Relaxed structures: Cs2PtP2

In Cs2PtP2, one P atom in 12 was replaced by C, As or Se. All runs used one cell of 30 atoms, in which the atoms and the lattice relaxed.

Cs2PtP2 (C2/c), relaxed in PBEsol:
{"group": "C2/c", "cell": {"a": 6.701, "b": 14.815, "c": 6.203, "beta": 90.09}, "sites": [["Cs", "4e", 0, 0.211, 0.25], ["Cs", "4e", 0, 0.4199, 0.75], ["P", "8f", 0.1633, 0.0987, 0.7503], ["Pt", "4a", 0, 0, 0]]}

C substituting for P in Cs2PtP2 (C2/c), 1 in 12, spin-polarized, relaxed in PBEsol:
30
Lattice="-6.6788 -0.037 -6.2044 -3.3774 -7.3564 6.2028 -3.2967 7.3169 6.2009" pbc="T T T"
P -7.522 -1.644 -4.621
Pt -6.524 -0.082 -3.024
Cs -6.71 -3.146 -1.476
Cs -3.346 -1.222 -1.508
P -7.811 1.44 -1.537
P -5.609 1.498 -1.531
Pt -6.685 0.005 0.002
Cs -10 -4.322 1.527
P -7.749 -1.485 1.549
P -5.562 -1.431 1.549
Cs -10.057 1.106 1.545
Cs -3.279 1.156 1.541
Cs -6.895 3.218 1.555
C -9.086 6.231 1.578
Pt -6.682 0.013 3.089
P -4.501 -5.965 4.622
Cs -6.653 -3.165 4.609
Cs -9.995 -1.291 4.617
Cs -3.34 -1.178 4.629
P -12.276 1.366 4.618
Cs -3.323 4.188 4.613
P -7.81 1.412 4.669
P -5.623 1.461 4.663
Pt -13.199 -0.158 6.156
Pt -6.685 -0.057 6.19
P -7.743 -1.57 7.725
P -5.559 -1.518 7.717
Cs -10.072 0.958 7.755
Cs -6.673 3.056 7.772
Pt -6.678 -0.098 9.291

As substituting for P in Cs2PtP2 (C2/c), 1 in 12, relaxed in PBEsol:
30
Lattice="-6.7284 0.0159 -6.2281 -3.3349 -7.4064 6.2151 -3.3706 7.4246 6.2168" pbc="T T T"
Pt -6.792 0.021 -3.116
P -7.804 1.479 -1.557
P -5.618 1.46 -1.567
Cs -6.725 -3.119 -1.543
Cs -3.355 -1.179 -1.54
Pt -6.721 0.01 -0.006
Pt -0.069 0.011 -0.005
Cs -10.074 -4.264 1.544
P -5.634 -1.459 1.549
Cs -10.07 1.229 1.539
As -8.924 5.865 1.537
P -7.822 -1.436 1.554
P -1.137 -1.412 1.554
Cs -3.375 1.198 1.554
Cs -6.672 3.112 1.551
Pt -6.713 0.011 3.106
Cs -10.063 -1.149 4.625
Cs -3.37 4.298 4.633
P -4.419 -5.928 4.66
Cs -6.713 -3.108 4.663
Cs -3.356 -1.179 4.668
P -12.332 1.49 4.651
P -7.794 1.489 4.655
P -5.606 1.47 4.654
Pt -6.711 0.025 6.212
P -7.815 -1.422 7.767
P -5.625 -1.441 7.768
Cs -10.065 1.236 7.763
Cs -6.705 3.156 7.763
Pt -6.713 0.031 9.32

Se substituting for P in Cs2PtP2 (C2/c), 1 in 12, spin-polarized, relaxed in PBEsol:
30
Lattice="-6.8293 0.0055 -6.1552 -3.4019 -7.3747 6.1482 -3.4149 7.381 6.1487" pbc="T T T"
Pt -6.972 -0.044 -3.154
Cs -6.841 -3.12 -1.611
P -7.928 1.39 -1.593
P -5.751 1.463 -1.59
Cs -3.448 -1.17 -1.516
Pt -6.823 -0.016 -0.031
Pt -0.132 -0.055 0.067
Cs -10.208 -4.255 1.522
P -7.928 -1.461 1.524
P -5.737 -1.489 1.523
P -1.498 -1.216 1.531
Cs -10.241 1.118 1.526
Cs -3.564 1.392 1.533
Se -8.734 5.966 1.533
Cs -6.865 3.124 1.556
Pt -6.817 -0.004 3.067
Cs -3.454 -1.191 4.542
P -4.472 -5.994 4.645
Cs -6.815 -3.124 4.602
Cs -10.204 -1.17 4.644
P -12.54 1.452 4.644
P -7.911 1.452 4.624
P -5.722 1.463 4.617
Cs -3.41 4.259 4.685
Pt -6.811 -0.016 6.162
P -7.869 -1.51 7.703
P -5.681 -1.493 7.686
Cs -10.114 1.301 7.686
Cs -6.781 3.15 7.669
Pt -6.783 -0.032 9.244
